Relaxed structures from a DFT study of an N vacancy near the interface of Si3N4 on Si(001)

They can include metastable forms and reference structures, such as a clean host or a free molecule. Learned potentials proposed many of the starting structures, and made any amorphous part.

A periodic cell (H36N143Si326, charge +1), relaxed in HSE06:
505
Lattice="11.5491 11.5491 0 -11.5491 11.5491 0 0.5542 0.4135 28.1478" pbc="T T T"
Si -4.977 8.934 0.011
Si 6.569 8.949 0.034
N 6.877 15.081 0.025
N -4.951 10.621 0.123
N 6.546 10.634 0.109
N -4.853 15.14 0.112
N -0.181 16.559 0.1
H 0.036 17.537 0.246
N -0.06 4.797 0.269
H 0.201 5.774 0.319
N 4.05 15.52 0.46
N -7.331 11.761 0.563
N 4.167 11.787 0.571
Si -1.829 12.005 0.788
Si 9.735 11.965 0.762
Si -1.834 19.992 0.944
Si -1.642 4.503 1.01
Si -1.819 8.466 0.955
Si -1.657 16.085 0.986
Si -8.983 11.558 1.122
Si 2.492 15.058 1.135
Si 2.561 11.579 1.244
Si 5.653 15.37 1.199
Si 3.397 4.051 1.325
Si 2.85 19.355 1.346
Si 2.931 7.878 1.395
Si -5.865 11.382 1.398
Si 5.658 11.43 1.399
Si 1.85 2.238 1.465
Si -6.306 7.848 1.556
Si 5.292 7.881 1.609
Si -5.797 15.393 1.553
Si -1.663 2.346 2.197
Si -1.528 13.912 2.21
Si 2.159 17.274 2.338
Si -1.719 6.388 2.353
Si -1.738 17.939 2.373
Si -5.62 5.824 2.5
Si 2.402 5.9 2.503
Si -1.886 10.21 2.475
Si 9.662 10.194 2.455
Si -9.348 9.745 2.585
Si 2.215 9.739 2.628
Si -5.36 13.393 2.642
Si 5.99 13.488 2.565
Si 2.294 13.413 2.706
Si -5.534 17.47 2.659
Si -5.772 9.682 2.941
Si 5.773 9.735 2.962
Si 0.321 2.272 3.483
Si 0.278 6.092 3.667
Si 8.018 13.722 3.727
Si 0.225 17.639 3.695
Si 0.131 21.465 3.743
Si -3.621 6.073 3.763
Si 0.13 9.919 3.775
Si -3.355 13.692 3.81
Si 0.239 13.73 3.799
Si 4.005 17.352 3.874
Si -3.552 17.671 3.858
Si -3.67 9.865 3.968
Si 7.882 9.888 3.966
Si 4.139 5.96 4.06
Si 4.167 13.523 4.061
Si -7.661 9.754 4.201
Si 3.901 9.814 4.256
Si -7.026 13.548 4.259
Si 0.253 0.345 5.026
Si 0.244 4.118 5
Si -3.589 4.102 5.104
Si 0.224 7.956 5.13
Si -3.552 15.654 5.139
Si 0.218 15.696 5.112
Si 0.207 19.515 5.133
Si -3.65 7.9 5.243
Si 0.205 11.805 5.205
Si 7.932 11.856 5.233
Si 7.925 7.958 5.3
Si -3.563 11.816 5.268
Si 4.079 15.519 5.301
Si -7.47 15.566 5.335
Si 3.981 19.274 5.313
Si 4.039 7.841 5.452
Si -7.582 11.691 5.471
Si 4.05 11.738 5.524
Si -1.657 4.076 6.458
Si 2.066 4.054 6.544
Si -1.688 7.878 6.546
Si 9.904 11.813 6.521
Si -1.665 15.64 6.545
Si -5.585 7.866 6.585
Si 2.049 7.899 6.643
Si -1.67 11.742 6.648
Si -5.452 15.609 6.588
Si 2.096 15.614 6.566
Si 6.054 15.619 6.556
Si 2.053 19.427 6.606
Si -1.67 19.465 6.582
Si 6.021 7.923 6.678
Si -9.557 11.805 6.662
Si -5.492 11.82 6.652
Si 2.049 11.788 6.704
Si 6.061 11.781 6.704
Si -1.692 2.192 7.889
Si -1.692 5.958 7.908
Si -5.575 9.799 7.938
Si 9.876 9.854 7.925
Si -1.699 13.728 7.938
Si 2.06 2.189 7.979
Si -5.554 5.965 7.958
Si 2.077 5.959 7.952
Si 6 5.979 7.979
Si -9.466 9.809 7.952
Si -1.696 9.777 7.967
Si 2.09 9.812 8.003
Si 6.026 9.83 8.03
Si -5.544 13.736 8.001
Si 2.065 13.739 7.996
Si 6.011 13.742 7.987
Si -1.698 17.54 7.95
Si 2.081 17.514 7.961
Si 0.16 2.183 9.346
Si -3.625 5.97 9.291
Si 0.187 5.953 9.333
Si 4.028 5.98 9.286
Si -7.516 9.814 9.286
Si -3.648 9.781 9.314
Si 4.048 9.808 9.325
Si 7.956 9.806 9.344
Si -7.525 13.733 9.296
Si -3.605 13.726 9.332
Si 4.036 13.734 9.299
Si 7.952 13.737 9.304
Si -3.624 17.524 9.323
Si 0.195 17.511 9.349
Si 4.034 17.534 9.284
Si 0.196 9.77 9.382
Si 0.17 13.727 9.369
Si 0.202 21.338 9.353
Si 0.193 0.211 10.63
Si -7.514 11.761 10.593
Si -3.638 11.755 10.606
Si 0.185 11.752 10.645
Si 4.036 11.767 10.607
Si 7.927 11.782 10.613
Si -3.642 4.096 10.708
Si 0.188 4.086 10.743
Si 4.016 4.096 10.684
Si -3.663 7.847 10.715
Si 4.034 7.87 10.703
Si 7.904 7.863 10.732
Si -3.648 15.643 10.726
Si 4.019 15.647 10.682
Si 0.199 19.401 10.746
Si 4.032 19.428 10.686
Si 0.2 7.833 10.754
Si 0.188 15.638 10.754
Si -5.583 11.792 11.921
Si 5.973 11.797 11.923
Si -1.737 11.692 11.977
Si 9.825 11.702 11.976
Si -9.424 11.779 11.96
Si 2.123 11.774 11.97
Si -5.619 15.654 12.047
Si 5.937 15.654 12.037
Si -1.733 4.096 12.09
Si 2.128 4.099 12.1
Si -5.614 7.849 12.086
Si -1.743 7.809 12.098
Si 2.138 7.844 12.128
Si 5.943 7.853 12.094
Si -1.733 15.64 12.101
Si 2.132 15.649 12.101
Si -1.732 19.354 12.109
Si 2.139 19.405 12.117
Si -5.558 9.886 13.272
Si 2.087 9.869 13.335
Si 5.99 9.89 13.276
Si -1.737 13.627 13.276
Si 9.824 13.635 13.272
Si -5.655 13.692 13.316
Si 5.895 13.696 13.313
Si 2.087 21.425 13.328
Si 2.161 2.123 13.358
Si -1.743 9.774 13.359
Si 9.805 9.779 13.355
Si 2.155 13.672 13.36
Si -1.74 5.94 13.589
Si 2.152 5.945 13.608
Si 5.896 5.933 13.56
Si -1.738 17.486 13.598
Si 2.152 17.5 13.599
Si 5.894 17.48 13.552
Si -3.69 13.585 14.538
Si 7.865 13.583 14.525
Si 0.191 2.04 14.596
Si -7.49 10.031 14.566
Si 4.059 10.025 14.575
Si 0.186 13.584 14.598
Si 7.87 9.747 14.68
Si -3.678 9.752 14.68
Si 0.169 9.786 14.716
Si 0.168 21.339 14.708
Si -7.513 13.752 14.796
Si 4.035 13.75 14.792
Si -3.73 5.857 14.918
Si -3.73 17.403 14.927
Si 0.218 5.936 14.985
Si 0.221 17.482 14.984
Si 4.036 5.933 15.117
Si 4.035 17.483 15.108
Si -3.701 11.733 15.928
Si 7.85 11.732 15.918
Si -7.431 8.227 15.966
Si 4.119 8.223 15.981
Si 0.098 11.733 16.02
Si 11.644 11.736 16.013
Si 0.171 3.802 16.101
Si -3.775 7.877 16.146
Si -7.533 11.833 16.125
Si 4.012 11.833 16.126
Si -3.694 15.297 16.095
Si 0.164 15.347 16.102
Si 7.863 15.297 16.076
Si 7.768 7.874 16.152
Si 0.294 7.985 16.249
Si 0.286 19.536 16.237
Si -7.553 15.36 16.579
Si 3.991 15.358 16.573
H -1.926 9.812 17.122
H 9.614 9.808 17.126
Si -1.755 3.153 17.277
Si -1.804 8.322 17.303
Si -1.86 12.233 17.281
Si 9.686 12.229 17.277
Si -1.759 14.705 17.29
Si -1.808 19.866 17.301
Si 2.357 8.677 17.407
Si -5.524 11.705 17.393
Si 6.027 11.704 17.381
Si -9.56 11.788 17.392
Si 1.99 11.785 17.405
Si 2.349 20.228 17.384
Si -5.648 8.531 17.459
Si 5.899 8.528 17.477
Si 6.162 14.764 17.64
Si 1.808 3.31 17.736
Si -5.393 14.765 17.666
Si 1.8 14.852 17.733
N -5.466 10.132 18.169
N 6.086 10.136 18.167
N -9.449 10.242 18.242
N 2.11 10.243 18.261
N 6.271 13.101 18.448
N 1.623 1.639 18.471
N -5.285 13.099 18.469
N 1.621 13.187 18.48
N 2.763 18.973 18.527
N 2.772 7.429 18.559
N -5.911 7.37 18.725
H -5.177 6.675 18.807
N 5.638 7.384 18.763
N -1.749 3.988 18.866
N 1.335 4.517 18.948
H 6.388 6.709 18.87
H 0.039 7.193 18.884
H -4.728 10.093 18.88
H 6.823 10.103 18.88
N -1.755 15.532 18.884
N 6.641 15.881 18.935
N 1.322 16.058 18.943
H 0.03 18.727 18.861
N -4.913 15.872 18.97
Si 4.17 6.821 19.436
N -0.412 9.88 19.434
Si -1.613 11.146 19.394
Si 9.928 11.132 19.388
N 4.007 16.635 19.424
Si 4.166 18.37 19.393
N -0.422 21.415 19.428
N 4.011 5.087 19.457
Si 1.355 7.328 19.543
Si 1.347 18.868 19.513
Si -1.722 8.709 19.614
Si -1.731 20.241 19.614
Si -3.331 4.062 19.66
Si -3.334 15.596 19.687
Si -0.224 4.234 19.754
Si 1.247 10.141 19.793
Si -0.23 15.786 19.77
Si 1.239 21.685 19.773
Si 0.779 1.353 20.035
Si 0.78 12.911 20.048
N -2.789 10.069 20.118
N 8.752 10.053 20.114
N -0.877 12.41 20.22
N 10.671 12.396 20.212
Si -5.15 13.235 20.232
Si 6.4 13.238 20.209
Si -6.189 15.843 20.22
Si 5.361 15.842 20.179
Si 2.461 4.884 20.279
Si 2.462 16.431 20.255
H -1.5 13.188 20.405
H 10.052 13.175 20.404
N 1.626 20.265 20.528
N 0.492 2.908 20.649
N 1.636 8.725 20.556
N -3.735 14.153 20.629
N 7.806 14.172 20.603
N -6.458 14.247 20.725
N 5.089 14.249 20.695
N 0.495 14.466 20.667
N 1.731 6.324 20.822
N -9.957 11.52 20.784
N 1.59 11.529 20.804
N 1.728 17.868 20.796
H -7.544 10.22 20.873
H 3.981 10.232 20.88
N -2.247 7.758 20.984
H -5.411 8.666 21.042
H 6.104 8.671 21.015
N -2.274 19.284 20.981
N -3.163 5.048 21.072
N -3.179 16.577 21.1
N 4.143 7.139 21.218
N 4.142 18.705 21.167
N -0.609 5.048 21.263
N -0.62 16.599 21.282
Si 2.567 7.705 21.541
N -5.567 12.113 21.527
N 5.974 12.11 21.498
Si 2.565 19.252 21.506
H -5.04 5.782 21.591
Si -3.191 9.215 21.596
Si 8.328 9.189 21.581
Si -1.956 6.143 21.676
N -4.917 9.228 21.731
N 6.604 9.222 21.708
N -5.793 16.629 21.71
N 5.771 16.643 21.654
H -5.064 17.327 21.66
Si -1.983 17.676 21.7
N 3.061 4.352 21.833
N 3.078 15.914 21.805
N -7.559 10.377 21.88
N 3.977 10.389 21.887
Si -0.32 3.468 22.033
Si -3.268 15.121 22.011
Si 8.288 15.138 21.977
Si 4.869 13.338 22.149
Si -0.316 15.022 22.053
Si -8.907 11.444 22.21
Si 2.644 11.467 22.228
Si -6.678 13.335 22.18
Si 4.272 17.239 22.197
Si 4.252 5.667 22.262
Si -5.852 10.568 22.293
Si 5.688 10.568 22.282
N -1.787 2.755 22.355
N -8.391 13.092 22.368
N 3.157 13.119 22.36
N -1.781 14.316 22.398
H -0.012 20.202 22.43
H 0.057 8.732 22.485
H 10.946 11.535 22.738
Si 2.473 3.066 22.837
H -0.529 11.586 22.813
Si 2.488 14.649 22.832
N -0.241 7.947 23.049
N -0.291 19.438 23.033
N 2.4 8.04 23.131
N 2.386 19.579 23.095
N 0.788 3.017 23.21
N -2.575 9.536 23.228
N 8.926 9.492 23.216
N 0.806 14.58 23.226
N -2.272 6.412 23.407
N -2.349 17.937 23.435
N 10.826 11.472 23.747
N -3.582 15.327 23.724
N 7.984 15.343 23.687
Si -1.732 8.075 23.819
N -9.503 10.775 23.755
N 2.086 10.829 23.801
N -0.662 11.537 23.82
N 8.188 12.462 23.828
N -6.13 13.578 23.846
N 5.423 13.568 23.811
Si -1.781 19.587 23.816
N -3.335 12.479 23.869
Si 9.076 13.929 23.869
Si -2.455 13.95 23.919
N 4.211 17.486 23.903
Si 1.076 18.929 23.906
N 4.156 5.868 23.983
Si 1.09 7.398 23.951
N -5.507 10.809 24.006
N 6.032 10.799 23.998
N 1.293 5.752 24.139
Si 9.174 11.036 24.143
N 1.351 17.296 24.085
Si -2.32 11.073 24.179
H 4.406 7.894 24.289
Si 2.649 9.233 24.313
H 4.403 19.454 24.26
Si 2.634 20.757 24.285
N 3.028 3.457 24.392
Si -4.971 12.419 24.447
Si 6.564 12.409 24.431
N 3.073 15.064 24.371
Si -3.162 5.309 24.46
Si -3.232 16.84 24.515
H 0.602 16.783 24.539
H 0.531 5.27 24.608
N -7.277 8.82 24.681
N 4.278 8.807 24.71
Si 2.825 16.737 24.738
Si 0.722 22.995 24.698
Si 0.395 2.677 24.824
Si 2.74 5.116 24.785
Si 0.801 11.545 24.773
N -4.51 6.278 24.877
Si 0.417 14.294 24.851
N -1.314 2.458 25.048
Si 5.486 17.181 25.003
N -4.602 17.767 24.974
Si 5.394 5.568 25.134
N -1.288 14.065 25.093
Si -7.137 14.299 25.109
Si 4.457 14.334 25.062
N 1.397 8.422 25.328
Si -5.999 9.745 25.279
Si 5.536 9.756 25.29
N 1.368 19.938 25.291
N 1.249 1.371 25.43
N -1.444 8.395 25.544
N 1.287 13.04 25.544
N -1.499 19.886 25.535
N 8.754 10.785 25.815
N 5.219 15.686 25.781
N 0.361 3.977 25.938
N -2.731 10.828 25.858
N -6.44 15.633 25.937
N 0.371 15.638 25.911
N -2.432 4.87 25.986
N 0.356 10.715 26.146
N -2.511 16.389 26.063
N 0.249 22.198 26.09
Si -1.291 3.656 26.237
N -4.966 12.544 26.192
N 6.571 12.545 26.175
Si 0.065 20.521 26.218
N -4.552 8.82 26.274
N 6.94 8.8 26.305
Si 0.115 9.041 26.255
Si -2.72 9.214 26.345
Si 8.783 9.18 26.33
N -7.669 13.172 26.297
N 3.923 13.278 26.317
Si -1.268 15.268 26.281
Si -4.774 7.054 26.429
N 2.678 5.193 26.527
Si 6.676 7.036 26.508
N 4.741 10.576 26.525
N 2.801 16.887 26.482
N 5.19 18.067 26.548
N -6.749 10.523 26.562
N 5.088 6.483 26.65
Si -9.311 13.033 26.832
Si 2.307 13.276 26.944
H -7.543 10.037 26.954
H 4.012 10.05 26.983
Si -3.529 11.932 27.028
Si 7.996 11.904 27
Si -6.491 12.142 26.99
Si 5.038 12.179 26.995
Si 4.433 16.617 27.055
Si 4.258 5.055 27.199
Si 1.402 16.126 27.16
Si 1.376 4.328 27.251
H -1.423 3.217 27.625
Si -2.947 5.076 27.658
N -3.754 6.569 27.678
H -1.266 14.812 27.673
Si -3.058 16.613 27.724
N -3.82 18.13 27.746
Si 0.458 11.079 27.821
Si 0.453 22.512 27.773
N 1.788 2.786 27.931
N -9.448 11.619 27.865
N 9.065 12.806 27.857
N -2.513 12.884 27.906
N 2.067 14.747 27.945
H -3.159 7.305 28.046
N 8.84 8.985 28.043
N 0.061 9.259 28.022
N 2.037 11.902 28.014
H -3.185 18.861 28.05
N 0.045 20.721 27.987
H 3.058 8.346 28.118
N -2.695 8.977 28.054
H 7.742 14.522 28.106
H -4.058 14.572 28.117
H 3.035 19.931 28.061
